Relaxed structures: I4/mcm KN3(112) on Cmc21 Bi2GeO5(110)

1 cell of KN3(112) on 1 of Bi2GeO5(110), with [11-1] along [001]; the film is strained by −2.7% and −3.1% in the plane and +2.2% along its normal. The learned potential PET-MAD placed the film on the substrate, for up to three pairs of terminations. DFT then relaxed up to 6 Å on each side of the interface, with the rest of the substrate held and the rest of the film rigid, and the same atoms of each slab alone.

The interface (16 Bi, 8 Ge, 14 K, 42 N and 40 O atoms), relaxed in r2SCAN+rVV10:
120
Lattice="5.356 0 0 0 8.3015 0 0 0 53.76" pbc="T T F"
Bi 4.975 4.072 7.139
O 3.476 5.552 7.513
O 3.787 2.497 7.722
O 0.701 3.326 8.75
Ge 2.99 6.582 8.826
O 3.189 8.277 8.82
Bi 5.094 1.25 8.943
O 1.252 6.256 9.131
Bi 2.475 3.513 10.215
O 3.907 5.916 10.225
Ge 0.277 6.038 10.623
O 4.147 1.88 10.741
O 1.452 1.786 10.938
O 0.794 4.546 11.316
O 0.457 7.396 11.673
Bi 2.665 0.076 11.807
Bi 5.35 2.529 12.485
O 3.13 3.69 12.518
O 4.139 0.833 13.377
O 1.461 0.799 13.476
O 3.13 6.559 13.523
Ge 2.844 4.867 13.756
Bi 0.017 7.514 14.164
O 1.132 4.69 14.261
O 3.81 4.366 15.189
Bi 2.695 1.542 15.286
Ge 0.166 4.189 15.694
O 0.452 2.497 15.928
O 4.139 8.257 15.975
O 1.461 8.222 16.073
O 0.452 5.366 16.932
Bi 2.695 6.513 17.026
Bi 0.017 0.732 17.601
O 3.13 1.878 17.695
O 4.139 7.324 18.553
O 3.13 4.748 18.698
O 1.461 7.289 18.651
Ge 2.844 3.056 18.932
Bi 0.017 5.703 19.34
O 1.132 2.879 19.437
O 3.81 2.554 20.365
Bi 2.695 8.032 20.462
Ge 0.166 2.378 20.87
O 0.452 0.685 21.104
O 1.461 6.411 21.249
O 4.139 6.446 21.151
O 0.477 3.544 22.116
Bi 2.608 4.802 22.313
O 3.295 0.367 22.699
Bi 5.315 7.294 22.767
O 1.407 5.611 23.945
O 4.042 5.655 23.898
Ge 2.835 1.171 24.136
O 2.845 2.89 24.415
O 1.192 0.617 24.503
Bi 5.333 4.034 24.756
O 3.87 0.48 25.43
Bi 2.647 6.24 25.803
Ge 0.211 0.557 26.013
O 1.402 4.586 26.424
O 4.027 4.626 26.464
O 0.413 2.097 26.788
O 0.594 7.412 26.819
Bi 2.664 2.952 26.852
K 0.213 5.595 28.658
N 2.955 6.611 28.747
N 3.034 7.759 28.983
N 2.081 3.596 29.147
N 3.11 0.609 29.224
K 0.434 1.357 29.423
N 3.083 3.573 29.773
N 4.08 3.543 30.374
N 0.144 7.549 31.248
N 0.991 7.568 32.064
K 3.699 1.322 32.168
N 1.022 2.262 32.155
N 1.031 3.439 32.211
K 3.733 5.594 32.186
N 1.042 4.609 32.262
N 1.834 7.59 32.883
N 3.378 3.447 34.129
N 4.267 0.464 34.913
K 1.59 1.372 34.901
N 4.27 3.448 34.903
K 1.595 5.522 34.904
N 4.273 6.432 34.891
N 4.27 7.599 34.902
N 5.162 3.448 35.676
N 1.269 7.598 36.877
N 2.163 2.281 37.639
K 4.836 5.523 37.649
K 4.841 1.372 37.653
N 2.16 3.448 37.651
N 2.157 4.615 37.661
N 2.16 7.599 37.651
N 3.052 7.599 38.425
N 4.515 3.447 39.626
N 0.047 0.464 40.41
K 2.727 1.372 40.398
N 0.05 3.448 40.4
K 2.731 5.522 40.401
N 0.053 6.432 40.388
N 0.05 7.599 40.399
N 0.942 3.448 41.173
N 2.42 7.602 42.394
K 0.591 1.376 43.166
N 3.27 2.274 43.17
N 3.269 3.448 43.176
N 3.267 4.622 43.176
K 0.587 5.527 43.158
N 3.252 7.603 43.221
N 4.087 7.601 44.048
N 0.255 3.452 45.169
N 1.157 0.477 45.872
K 3.819 1.443 45.915
N 1.194 3.453 45.885
K 3.82 5.458 45.913
N 1.155 6.428 45.852
N 1.157 7.603 45.859
N 2.119 3.452 46.595

The strained slab of I4/mcm KN3(112) alone (14 K and 42 N atoms), relaxed in r2SCAN+rVV10:
56
Lattice="5.356 0 0 0 8.3015 0 0 0 32" pbc="T T F"
N 2.134 3.449 7.066
K 0.447 1.429 7.742
K 0.447 5.468 7.743
N 3.101 0.475 7.806
N 3.06 3.449 7.778
N 3.099 6.423 7.81
N 3.098 7.6 7.809
N 3.998 3.448 8.497
N 0.18 7.6 9.629
K 3.684 1.371 10.493
N 1.001 2.273 10.493
N 1.001 3.448 10.493
N 1.002 4.624 10.493
K 3.684 5.527 10.491
N 1.022 7.599 10.451
N 1.86 7.6 11.273
N 3.34 3.449 12.478
K 1.552 1.374 13.249
N 4.235 6.434 13.24
N 4.229 0.466 13.262
N 4.232 3.45 13.252
K 1.557 5.524 13.253
N 4.232 7.601 13.251
N 5.123 3.45 14.025
N 1.23 7.6 15.226
K 4.803 1.374 16.002
N 2.125 2.283 15.988
N 2.122 3.45 15.999
N 2.119 4.617 16.01
K 4.798 5.525 15.998
N 2.122 7.601 16
N 3.014 7.601 16.774
N 4.477 3.449 17.975
K 2.688 1.374 18.746
N 0.012 3.45 18.749
N 0.015 6.434 18.737
N 0.012 7.601 18.748
N 0.009 0.466 18.759
K 2.693 5.524 18.75
N 0.904 3.45 19.522
N 2.382 7.604 20.743
K 0.553 1.377 21.514
N 3.232 2.276 21.518
N 3.231 3.45 21.524
N 3.229 4.624 21.525
K 0.549 5.529 21.507
N 3.214 7.605 21.57
N 4.049 7.603 22.397
N 0.217 3.454 23.518
N 1.119 0.479 24.221
N 1.156 3.455 24.233
N 1.117 6.43 24.201
N 1.119 7.605 24.208
K 3.781 1.445 24.264
K 3.782 5.46 24.262
N 2.081 3.454 24.944
